Relaxed structures from a DFT study of a regular Si-Si bond near the interface of nitrided SiO2 on Si(001)

They can include metastable forms and reference structures, such as a clean host or a free molecule. Learned potentials proposed many of the starting structures, and made any amorphous part.

A reaction's end (ClH6N9O79Si169), relaxed in r2SCAN:
264
Lattice="12.1738 0 0 0 12.1738 0 0.1774 0.0424 29.7856" pbc="T T T"
O 0.73 5.767 0.106
O 4.847 9.845 0.145
Si 1.597 0.289 0.345
O 7.2 2.594 0.283
Si 10.682 11.718 0.311
Si 8.75 3.046 0.533
Si 4.016 5.38 0.528
Si 5.766 1.915 0.643
O 1.27 3.408 0.619
Si 10.749 7.878 0.575
Si 6.346 10.362 0.586
Si 8.469 6.996 0.712
Si 3.4 9.28 0.7
Si 0.059 6.339 1.533
Si 9.776 1.256 1.712
Si 1.395 2.208 1.726
Si 10.928 9.874 1.788
Si 4.838 3.664 1.881
Si 8.596 4.962 1.863
Si 3.74 7.29 1.85
Si 7.332 8.645 1.887
Si 2.404 10.937 1.945
Si 6.089 0.036 1.976
Si 11.626 1.841 3.079
Si 10.544 5.44 3.068
Si 1.823 6.755 3.1
Si 8.011 0.616 3.195
Si 3.063 2.97 3.229
Si 6.722 4.323 3.176
Si 5.539 7.918 3.221
Si 9.15 9.286 3.226
Si 0.58 10.303 3.224
Si 4.226 11.642 3.277
Si 9.841 7.327 4.425
Si 12.193 0.026 4.509
Si 7.362 2.475 4.512
Si 11.039 3.649 4.501
Si 2.413 4.884 4.464
Si 4.881 9.761 4.548
Si 6.131 6.105 4.579
Si 1.236 8.506 4.564
Si 8.562 11.029 4.64
Si 3.685 1.246 4.667
Si 8.009 6.723 5.848
Si 1.821 0.622 5.932
Si 5.558 1.861 5.928
Si 9.19 3.08 5.869
Si 0.645 4.279 5.891
Si 4.253 5.489 5.86
Si 11.586 7.918 5.898
Si 3.07 9.135 5.907
Si 6.706 10.38 5.919
Si 10.413 11.614 5.94
Si 8.584 4.909 7.242
Si 7.358 8.534 7.235
Si 6.123 0.024 7.286
Si 9.787 1.27 7.266
Si 1.245 2.47 7.272
Si 4.9 3.692 7.256
Si 12.204 6.102 7.258
Si 3.676 7.303 7.256
Si 11.003 9.754 7.266
Si 2.455 10.958 7.266
Si 7.966 0.63 8.617
Si 11.602 1.871 8.636
Si 3.077 3.072 8.625
Si 6.735 4.315 8.602
Si 10.391 5.516 8.628
Si 1.854 6.709 8.629
Si 5.521 7.916 8.598
Si 9.166 9.152 8.616
Si 0.652 10.34 8.638
Si 4.283 11.581 8.62
Si 7.35 2.47 9.942
Si 12.218 0.015 9.959
Si 3.667 1.234 9.968
Si 11.013 3.706 9.985
Si 2.49 4.903 10.005
Si 6.133 6.125 10.001
Si 9.771 7.337 9.999
Si 1.244 8.517 10.016
Si 4.885 9.737 9.966
Si 8.56 10.972 9.977
Si 1.854 0.607 11.343
Si 5.511 1.857 11.277
Si 9.175 3.096 11.301
Si 6.713 10.35 11.311
Si 10.406 11.572 11.314
Si 0.666 4.289 11.36
Si 4.309 5.545 11.385
Si 7.955 6.724 11.377
Si 11.584 7.935 11.385
Si 3.069 9.13 11.372
Si 9.822 1.263 12.6
Si 6.064 12.188 12.614
Si 1.294 2.446 12.693
Si 4.967 3.679 12.661
Si 8.57 4.875 12.722
Si 12.203 6.096 12.733
Si 7.323 8.557 12.723
Si 10.98 9.781 12.741
Si 2.408 10.944 12.728
Si 3.694 7.361 12.808
Si 7.942 0.666 13.832
Si 11.632 1.816 14.02
Si 3.169 3.057 14
Si 4.252 11.564 14.021
Si 6.755 4.255 14.09
Si 10.401 5.42 14.101
Si 1.811 6.736 14.126
Si 9.141 9.188 14.078
Si 5.551 7.985 14.176
Si 0.596 10.361 14.174
Si 7.392 2.366 15.341
Si 2.504 4.844 15.35
Si 8.509 11.138 15.285
Si 3.737 1.233 15.368
Si 9.773 7.291 15.351
Si 12.173 0.055 15.513
Si 11.025 3.57 15.465
Si 6.148 6.052 15.474
Si 4.944 9.889 15.534
Si 1.166 8.528 15.576
Si 5.738 1.291 16.608
Si 1.849 0.922 16.732
Si 9.35 2.417 16.652
Si 0.858 3.87 16.688
Si 4.156 5.822 16.704
Si 7.917 6.977 16.701
Si 6.602 11.233 16.679
Si 10.097 12.182 16.672
Si 3.172 8.894 16.785
Si 11.36 8.08 16.859
H 10.774 9.448 16.913
O 3.691 7.358 17.008
O 7.249 8.498 16.989
O 1.37 2.411 17.268
H 5.567 1.852 17.974
O 0.68 4.89 17.95
O 2.316 12.155 17.998
O 9.012 3.223 18.089
O 4.223 5.164 18.201
N 9.944 11.346 18.221
N 7.169 10.809 18.341
N 2.996 9.489 18.427
O 0.402 10.48 18.359
Si 7.031 9.104 18.495
Si 1.941 10.795 18.805
Si 8.394 6.688 18.998
O 5.557 8.72 18.995
Si 8.46 11.669 19.082
Si 11.173 7.482 19.213
Si 11.184 10.588 19.185
O 8.186 1.099 19.272
O 8.124 8.283 19.391
Si 8.372 2.702 19.489
Si 0.828 5.249 19.515
O 7.131 5.844 19.533
Si 4.063 8.737 19.586
Si 3.8 5.591 19.714
N 9.937 6.21 19.652
O 0.414 6.811 19.702
O 6.898 3.29 19.869
O 3.7 7.192 19.926
N 10.951 9.028 20.027
O 2.324 4.99 20.051
O 11.878 4.369 20.305
O 1.949 11.002 20.406
O 11.323 11.711 20.366
Si 6.532 4.731 20.53
O 8.749 11.156 20.598
Si 10.337 4.817 20.692
O 4.933 4.921 20.662
N 9.387 3.306 20.777
O 4.049 9.615 20.953
H 0.611 2.864 21.182
Si 10.08 11.682 21.406
Cl 1.375 1.906 21.581
Si 2.913 10.56 21.626
Si 10.726 9.022 21.766
O 7.323 4.989 21.925
O 9.81 0.905 22.076
O 10.449 5.358 22.236
O 9.417 8.193 22.221
Si 9.295 2.407 22.295
O 3.479 11.923 22.277
O 10.479 10.502 22.409
O 12.031 8.472 22.556
O 2.17 9.69 22.753
O 7.83 2.248 23.012
O 5.838 0.509 23.062
O 10.363 3.024 23.324
O 5.429 5.542 23.45
Si 7.028 5.647 23.373
Si 4.298 0.316 23.535
Si 10.956 4.509 23.528
O 7.427 7.209 23.525
O 0.389 4.482 23.593
Si 0.937 9.098 23.593
Si 8.732 8.168 23.701
Si 6.974 1.234 23.966
O 2.876 5.241 23.974
O 3.841 1.767 24.129
O 8.373 9.651 24.277
O 7.76 4.774 24.526
O 0.358 10.268 24.535
O 7.913 0.082 24.551
Si 4.347 5.433 24.613
H 9.656 7.539 24.638
O 1.402 7.899 24.569
Si 1.554 4.644 24.692
O 4.147 11.396 24.721
O 10.337 5.046 24.915
Si 8.722 10.996 25.129
O 10.277 11.446 25.058
O 6.171 1.962 25.214
Si 4.61 2.458 25.409
O 1.855 3.291 25.516
O 4.639 4.082 25.461
O 4.482 6.789 25.485
Si 8.939 4.631 25.634
Si 11.649 10.909 25.711
O 1.098 5.649 25.853
Si 0.874 7.219 25.94
O 5.339 9.386 25.876
Si 4.34 10.653 26.125
O 9.027 3.128 26.23
O 11.474 7.418 26.206
Si 5.232 7.859 26.446
O 0.34 12.04 26.469
O 2.956 10.008 26.692
O 8.351 10.758 26.683
O 6.708 7.348 26.78
N 3.752 2.044 26.869
O 8.672 5.631 26.853
O 11.236 9.865 26.868
Si 2.267 2.929 27.044
O 1.661 7.793 27.215
O 9.187 8.182 27.222
O 4.837 11.747 27.232
Si 10.785 8.39 27.292
O 10.776 1.477 27.448
Si 8.115 7.002 27.47
Si 9.374 2.255 27.561
Si 12.225 0.837 27.735
O 1.131 2.017 27.704
O 4.263 7.956 27.746
Si 2.837 8.746 27.713
N 8.212 1.04 27.834
H 7.246 1.336 27.768
Si 4.191 0.849 28.022
O 2.318 4.238 28.025
Si 8.426 11.541 28.099
O 9.522 3.304 28.808
O 11.315 8.089 28.775
O 2.929 0.417 28.947
O 9.848 11.321 28.874
O 5.327 1.486 28.984
O 7.904 6.803 29.046
O 7.28 10.841 29.002
H 5.102 5.621 29.153
O 2.535 9.197 29.221
N 0.195 0.105 29.321
Si 2.073 4.696 29.579

A reaction's end (ClH6N9O79Si169), relaxed in r2SCAN:
264
Lattice="12.1738 0 0 0 12.1738 0 0.1774 0.0424 29.7856" pbc="T T T"
O 0.75 5.772 0.125
O 4.861 9.854 0.162
O 7.214 2.597 0.294
Si 10.696 11.727 0.332
Si 1.61 0.292 0.365
Si 8.763 3.054 0.545
Si 4.038 5.391 0.541
O 1.3 3.414 0.629
Si 10.775 7.884 0.593
Si 6.358 10.372 0.604
Si 5.781 1.917 0.655
Si 8.493 6.998 0.721
Si 3.417 9.282 0.72
Si 0.081 6.344 1.553
Si 9.793 1.269 1.726
Si 1.415 2.216 1.74
Si 10.945 9.881 1.804
Si 4.857 3.671 1.89
Si 8.616 4.968 1.879
Si 3.763 7.295 1.87
Si 7.351 8.649 1.891
Si 6.104 0.043 1.995
Si 2.42 10.942 1.961
Si 11.645 1.852 3.09
Si 10.566 5.445 3.081
Si 1.844 6.762 3.117
Si 8.028 0.627 3.207
Si 3.083 2.981 3.241
Si 6.74 4.332 3.187
Si 5.562 7.927 3.235
Si 9.165 9.293 3.235
Si 0.597 10.311 3.24
Si 4.241 11.652 3.292
Si 9.86 7.336 4.431
Si 0.039 0.038 4.519
Si 7.383 2.485 4.522
Si 11.061 3.657 4.514
Si 2.436 4.893 4.479
Si 6.153 6.114 4.591
Si 1.255 8.515 4.578
Si 4.901 9.77 4.559
Si 8.58 11.039 4.647
Si 3.706 1.26 4.679
Si 1.841 0.637 5.94
Si 5.58 1.876 5.939
Si 9.211 3.09 5.878
Si 0.667 4.287 5.904
Si 4.276 5.501 5.874
Si 8.034 6.732 5.855
Si 11.601 7.93 5.905
Si 3.089 9.146 5.918
Si 6.724 10.395 5.929
Si 10.431 11.626 5.946
Si 8.606 4.918 7.25
Si 7.384 8.548 7.235
Si 6.144 0.04 7.298
Si 9.809 1.28 7.274
Si 1.267 2.48 7.286
Si 4.925 3.705 7.269
Si 0.043 6.113 7.261
Si 3.697 7.316 7.269
Si 11.023 9.768 7.27
Si 2.479 10.975 7.27
Si 7.989 0.644 8.626
Si 11.62 1.884 8.646
Si 3.104 3.08 8.635
Si 6.76 4.331 8.614
Si 10.409 5.525 8.635
Si 1.864 6.72 8.629
Si 5.552 7.934 8.599
Si 9.186 9.167 8.62
Si 0.672 10.365 8.634
Si 4.302 11.599 8.63
Si 0.064 0.032 9.97
Si 3.686 1.245 9.989
Si 7.373 2.483 9.952
Si 11.029 3.716 9.997
Si 2.496 4.911 10.001
Si 6.159 6.148 10.007
Si 9.786 7.349 9.997
Si 1.269 8.544 9.998
Si 4.932 9.759 9.966
Si 8.588 10.988 9.986
Si 5.54 1.862 11.288
Si 9.19 3.117 11.317
Si 3.111 9.139 11.338
Si 6.752 10.379 11.332
Si 10.428 11.591 11.327
Si 1.864 0.627 11.365
Si 0.683 4.285 11.372
Si 4.314 5.568 11.36
Si 7.976 6.753 11.393
Si 11.607 7.963 11.356
Si 9.845 1.284 12.618
Si 4.946 3.698 12.619
Si 6.124 0.043 12.656
Si 8.58 4.899 12.733
Si 12.243 6.136 12.687
Si 11.004 9.79 12.735
Si 2.473 10.941 12.692
Si 1.274 2.445 12.75
Si 3.723 7.385 12.787
Si 7.36 8.594 12.754
Si 7.998 0.728 13.903
Si 3.187 3.057 14.001
Si 6.7 4.297 14.047
Si 10.456 5.482 14.044
Si 4.293 11.567 14.017
Si 11.597 1.803 14.103
Si 1.851 6.737 14.1
Si 9.181 9.238 14.121
Si 0.68 10.3 14.102
Si 5.561 8.012 14.174
Si 7.333 2.446 15.347
Si 2.541 4.857 15.331
Si 3.771 1.225 15.358
Si 9.791 7.308 15.353
Si 8.521 11.196 15.368
Si 11.041 3.667 15.463
Si 6.14 6.089 15.461
Si 4.953 9.9 15.544
Si 0.095 12.109 15.457
Si 1.201 8.497 15.565
H 8.542 5.003 16.342
Si 5.739 1.304 16.643
Si 8.969 3.578 16.578
Si 1.882 0.895 16.701
Si 0.904 3.882 16.663
Si 4.168 5.832 16.715
Si 7.926 6.957 16.698
Si 6.588 11.233 16.728
Si 3.184 8.896 16.796
Si 10.334 11.783 16.772
Si 11.409 8.019 16.869
H 10.878 9.409 16.866
O 3.702 7.364 17.032
O 7.262 8.492 17.002
O 1.462 2.418 17.18
Cl 10.793 1.507 17.673
H 5.536 1.882 17.998
O 0.749 4.864 17.951
O 2.279 12.138 17.998
O 8.758 3.498 18.208
O 4.221 5.163 18.21
N 9.906 11.015 18.277
N 3 9.486 18.44
O 0.395 10.403 18.438
N 7.126 10.779 18.384
Si 7.021 9.06 18.515
Si 1.936 10.781 18.824
Si 8.38 6.625 18.994
O 5.543 8.671 19.009
Si 8.454 11.604 19.093
O 8.235 1.067 19.173
Si 11.179 7.395 19.256
Si 11.189 10.443 19.291
O 8.09 8.213 19.423
Si 8.314 2.668 19.522
Si 0.838 5.163 19.534
O 7.145 5.721 19.506
N 9.93 6.144 19.643
Si 4.051 8.713 19.601
Si 3.793 5.571 19.73
O 0.416 6.725 19.74
O 3.665 7.173 19.945
O 6.837 3.171 20.024
O 2.338 4.928 20.08
N 10.969 8.912 20.124
O 11.864 4.269 20.25
O 1.963 11.034 20.418
O 11.287 11.63 20.407
Si 6.524 4.677 20.566
O 8.696 11.163 20.64
Si 10.348 4.731 20.668
O 4.93 4.916 20.682
N 9.376 3.235 20.79
O 4.038 9.602 20.964
Si 10.043 11.623 21.45
Si 2.915 10.564 21.637
O 7.331 5.004 21.94
Si 10.722 8.936 21.852
O 9.824 0.849 22.131
O 10.49 5.295 22.204
Si 9.305 2.359 22.315
O 9.422 8.102 22.314
O 3.478 11.926 22.296
O 10.433 10.431 22.444
O 12.031 8.431 22.659
O 2.154 9.695 22.755
O 7.839 2.219 23.037
O 5.84 0.486 23.093
O 10.376 2.982 23.336
Si 7.019 5.636 23.392
Si 10.982 4.464 23.509
O 5.424 5.493 23.465
Si 4.298 0.304 23.559
O 0.417 4.417 23.592
O 7.371 7.21 23.568
Si 0.96 9.097 23.643
Si 8.698 8.13 23.774
Si 6.979 1.214 23.992
O 2.878 5.243 24.014
O 3.846 1.761 24.148
O 8.374 9.632 24.32
O 7.774 4.774 24.539
O 7.918 0.062 24.578
Si 4.356 5.419 24.643
O 1.469 7.919 24.624
O 0.383 10.276 24.574
Si 1.553 4.63 24.71
H 9.574 7.484 24.743
O 4.13 11.385 24.743
O 10.362 5.034 24.885
O 10.288 11.43 25.081
O 6.176 1.948 25.237
Si 8.731 10.982 25.159
Si 4.617 2.447 25.432
O 1.866 3.286 25.544
O 4.643 4.069 25.494
O 4.522 6.777 25.506
Si 8.971 4.639 25.628
Si 11.667 10.92 25.743
O 1.056 5.639 25.848
O 5.351 9.382 25.887
Si 0.898 7.216 25.966
Si 4.341 10.638 26.143
O 9.051 3.141 26.24
O 11.502 7.463 26.214
Si 5.265 7.856 26.462
O 0.354 12.067 26.482
O 2.964 9.979 26.713
O 8.366 10.756 26.715
O 8.727 5.656 26.84
O 6.748 7.362 26.793
N 3.76 2.034 26.891
O 11.268 9.894 26.921
Si 2.283 2.932 27.071
O 4.838 11.734 27.248
O 1.703 7.736 27.254
O 9.22 8.202 27.267
Si 10.818 8.412 27.324
O 10.791 1.49 27.472
Si 8.155 7.009 27.482
Si 9.389 2.27 27.573
O 1.146 2.031 27.743
Si 2.864 8.717 27.738
Si 12.239 0.851 27.76
N 8.227 1.052 27.84
H 7.26 1.347 27.77
O 4.301 7.948 27.767
Si 4.201 0.839 28.041
O 2.342 4.252 28.037
Si 8.438 11.555 28.121
O 9.531 3.319 28.82
O 11.359 8.088 28.797
O 9.856 11.334 28.899
O 2.94 0.409 28.966
O 5.342 1.476 28.999
O 7.286 10.865 29.022
O 7.938 6.782 29.053
H 5.126 5.632 29.168
O 2.556 9.18 29.241
N 0.208 0.11 29.341
Si 2.097 4.707 29.593

A reaction's end (ClH6N9O79Si169), relaxed in HSE06:
264
Lattice="12.1738 0 0 0 12.1738 0 0.1774 0.0424 29.7856" pbc="T T T"
O 0.721 5.751 0.138
O 4.86 9.832 0.167
O 7.2 2.591 0.317
Si 10.686 11.729 0.324
Si 1.597 0.296 0.358
Si 8.749 3.045 0.555
O 1.267 3.399 0.648
Si 4.004 5.374 0.557
Si 10.749 7.88 0.6
Si 6.353 10.361 0.605
Si 5.766 1.915 0.661
Si 8.479 6.989 0.739
Si 3.409 9.274 0.712
Si 0.056 6.336 1.556
Si 9.778 1.258 1.731
Si 1.393 2.202 1.753
Si 10.927 9.881 1.801
Si 4.839 3.661 1.902
Si 8.598 4.957 1.889
Si 3.737 7.287 1.871
Si 7.334 8.641 1.901
Si 2.406 10.935 1.949
Si 6.087 0.034 1.993
Si 11.625 1.839 3.1
Si 10.546 5.439 3.086
Si 1.821 6.756 3.118
Si 8.011 0.613 3.208
Si 3.064 2.966 3.248
Si 6.722 4.321 3.194
Si 5.54 7.915 3.235
Si 9.152 9.287 3.236
Si 0.583 10.303 3.233
Si 4.223 11.641 3.288
Si 9.841 7.328 4.432
Si 12.195 0.022 4.521
Si 7.363 2.471 4.523
Si 11.041 3.648 4.516
Si 2.414 4.883 4.476
Si 6.132 6.104 4.592
Si 1.235 8.507 4.575
Si 4.881 9.759 4.556
Si 3.686 1.242 4.681
Si 8.562 11.027 4.651
Si 1.821 0.618 5.942
Si 5.56 1.858 5.937
Si 9.191 3.079 5.878
Si 0.648 4.277 5.902
Si 4.253 5.487 5.869
Si 8.012 6.723 5.854
Si 11.585 7.919 5.905
Si 3.071 9.133 5.913
Si 6.705 10.378 5.926
Si 10.414 11.611 5.948
Si 8.585 4.909 7.246
Si 7.358 8.533 7.238
Si 6.125 0.021 7.292
Si 9.79 1.268 7.27
Si 1.247 2.468 7.278
Si 4.901 3.69 7.26
Si 12.205 6.102 7.262
Si 3.676 7.301 7.261
Si 11.003 9.752 7.271
Si 2.457 10.955 7.271
Si 7.969 0.628 8.618
Si 11.604 1.869 8.638
Si 3.079 3.07 8.628
Si 6.736 4.314 8.603
Si 10.393 5.515 8.628
Si 1.855 6.707 8.63
Si 5.522 7.914 8.598
Si 9.166 9.149 8.617
Si 0.654 10.336 8.639
Si 4.285 11.579 8.622
Si 7.352 2.469 9.939
Si 3.67 1.232 9.967
Si 11.016 3.705 9.983
Si 2.492 4.902 10.004
Si 6.134 6.122 9.999
Si 9.772 7.335 9.997
Si 1.246 8.513 10.014
Si 4.886 9.734 9.964
Si 8.562 10.969 9.975
Si 12.221 12.186 9.956
Si 1.857 0.604 11.338
Si 5.514 1.855 11.272
Si 9.178 3.096 11.295
Si 6.715 10.348 11.304
Si 10.409 11.568 11.306
Si 0.667 4.288 11.356
Si 4.31 5.543 11.382
Si 7.957 6.721 11.372
Si 11.585 7.931 11.379
Si 3.071 9.126 11.367
Si 9.825 1.26 12.587
Si 6.067 12.185 12.606
Si 1.298 2.443 12.684
Si 4.971 3.676 12.653
Si 8.573 4.874 12.715
Si 12.202 6.095 12.727
Si 7.325 8.556 12.713
Si 10.984 9.778 12.731
Si 2.41 10.94 12.72
Si 3.695 7.359 12.801
Si 7.948 0.663 13.817
Si 11.634 1.812 14.003
Si 3.173 3.053 13.988
Si 4.256 11.559 14.009
Si 6.758 4.252 14.081
Si 10.401 5.42 14.095
Si 1.81 6.736 14.117
Si 9.145 9.184 14.063
Si 5.554 7.983 14.164
Si 0.598 10.357 14.162
Si 7.397 2.358 15.324
Si 2.506 4.841 15.332
Si 9.772 7.294 15.343
Si 8.519 11.135 15.266
Si 3.74 1.225 15.353
Si 11.027 3.562 15.447
Si 12.177 0.054 15.494
Si 6.152 6.054 15.458
Si 4.949 9.884 15.519
Si 1.167 8.528 15.567
Si 5.745 1.277 16.582
Si 9.353 2.408 16.634
Si 1.85 0.916 16.716
Si 0.859 3.862 16.666
Si 4.157 5.825 16.68
Si 7.914 6.98 16.692
Si 6.613 11.224 16.652
Si 10.103 12.181 16.651
Si 11.355 8.096 16.846
Si 3.176 8.895 16.773
H 10.775 9.468 16.889
O 3.693 7.36 16.979
O 7.236 8.493 16.981
O 1.371 2.405 17.242
H 5.573 1.836 17.948
O 0.678 4.883 17.924
O 2.309 12.147 17.979
O 9.02 3.214 18.068
O 4.224 5.168 18.174
N 9.956 11.354 18.202
N 7.183 10.811 18.312
N 3.002 9.489 18.414
O 0.407 10.467 18.359
Si 7.032 9.11 18.482
Si 1.945 10.793 18.797
Si 8.394 6.691 18.988
O 5.559 8.75 18.997
Si 8.469 11.676 19.055
O 8.192 1.103 19.248
Si 11.165 7.487 19.199
Si 11.185 10.585 19.172
O 8.119 8.282 19.375
Si 8.377 2.704 19.469
Si 0.824 5.254 19.483
O 7.144 5.839 19.53
N 9.938 6.216 19.638
Si 4.065 8.74 19.577
Si 3.803 5.592 19.686
O 0.408 6.813 19.665
O 6.903 3.291 19.85
O 3.715 7.192 19.899
O 2.322 5.005 20.017
N 10.941 9.029 20.017
O 11.878 4.374 20.274
O 11.328 11.707 20.349
O 1.966 11.007 20.395
Si 6.533 4.727 20.518
O 4.934 4.918 20.631
O 8.754 11.165 20.57
Si 10.344 4.819 20.676
N 9.384 3.315 20.761
O 4.035 9.596 20.955
H 0.665 2.864 21.111
Si 10.08 11.689 21.38
Cl 1.458 1.935 21.511
Si 2.909 10.55 21.625
Si 10.711 9.034 21.755
O 7.303 4.981 21.922
O 9.818 0.916 22.037
O 10.469 5.349 22.22
O 9.404 8.212 22.221
Si 9.294 2.409 22.276
O 3.483 11.901 22.291
O 10.463 10.515 22.39
O 12.014 8.492 22.551
O 2.149 9.688 22.747
O 7.836 2.232 23.002
O 5.834 0.506 23.059
O 10.362 3.022 23.305
O 5.42 5.557 23.444
Si 7.018 5.646 23.367
Si 4.303 0.297 23.546
Si 10.954 4.503 23.521
O 7.431 7.204 23.517
O 0.384 4.477 23.619
Si 0.915 9.111 23.592
Si 8.723 8.175 23.699
Si 6.972 1.23 23.959
O 2.87 5.257 23.988
O 3.835 1.74 24.145
O 8.354 9.65 24.29
O 7.744 4.773 24.523
O 0.347 10.286 24.534
O 7.902 0.078 24.554
Si 4.348 5.435 24.614
H 9.655 7.552 24.632
O 1.359 7.911 24.575
Si 1.553 4.656 24.708
O 4.171 11.378 24.732
O 10.313 5.041 24.895
Si 8.705 10.994 25.14
O 10.261 11.433 25.065
O 6.167 1.961 25.201
Si 4.608 2.453 25.408
O 4.641 4.073 25.439
O 1.868 3.309 25.534
O 4.503 6.779 25.497
Si 8.924 4.633 25.629
Si 11.633 10.904 25.717
O 1.102 5.664 25.864
O 5.338 9.38 25.911
Si 0.856 7.229 25.951
Si 4.346 10.652 26.145
O 9.023 3.142 26.249
O 11.458 7.398 26.237
Si 5.227 7.852 26.47
O 0.309 12.034 26.487
O 2.962 10.014 26.711
O 8.342 10.775 26.698
O 8.656 5.64 26.84
O 6.695 7.35 26.836
N 3.762 2.057 26.881
O 11.229 9.847 26.862
Si 2.272 2.934 27.058
O 1.641 7.821 27.216
O 9.178 8.179 27.239
O 4.825 11.757 27.245
Si 10.774 8.383 27.311
O 10.782 1.506 27.468
Si 8.113 6.996 27.492
Si 9.375 2.272 27.579
Si 12.219 0.843 27.746
O 1.139 2.006 27.693
Si 2.83 8.749 27.723
H 7.253 1.347 27.787
O 4.239 7.938 27.751
N 8.218 1.052 27.851
Si 4.191 0.862 28.037
O 2.312 4.226 28.057
Si 8.431 11.553 28.115
O 9.514 3.312 28.831
O 11.294 8.098 28.798
O 9.854 11.339 28.884
O 2.932 0.443 28.969
O 5.327 1.493 29.001
O 7.296 10.854 29.031
O 7.936 6.778 29.068
H 5.085 5.619 29.182
O 2.546 9.194 29.235
N 0.195 0.12 29.335
Si 2.064 4.685 29.608
